Relaxed structures: Pd5In3 with Au on 10 of 20 Pd sites and Sn on 1 of 12 In sites

The cell and atoms relaxed within their starting symmetry. The learned potential PET-MAD chose the sites of any additives.

The crystal (Au10In11Pd10Sn), relaxed in r2SCAN:
{"group": "C2/m", "cell": {"a": 11.383, "b": 8.945, "c": 12.514, "beta": 115.97}, "sites": [["Au", "4i", 0.0867, 0.5, 0.7477], ["Au", "4i", 0.0901, 0, 0.7537], ["Au", "4i", 0.1656, 0.5, 0.2577], ["Au", "4i", 0.2453, 0.5, 0.9961], ["Au", "4i", 0.2484, 0, 0.4918], ["In", "2b", 0, 0.5, 0], ["In", "2c", 0, 0, 0.5], ["In", "2d", 0, 0.5, 0.5], ["In", "8j", 0.0907, 0.2438, 0.3536], ["In", "8j", 0.2326, 0.249, 0.1472], ["Pd", "4i", 0.1565, 0, 0.2397], ["Pd", "8j", 0.0421, 0.2473, 0.8999], ["Pd", "8j", 0.1405, 0.2508, 0.5998], ["Sn", "2a", 0, 0, 0]]}
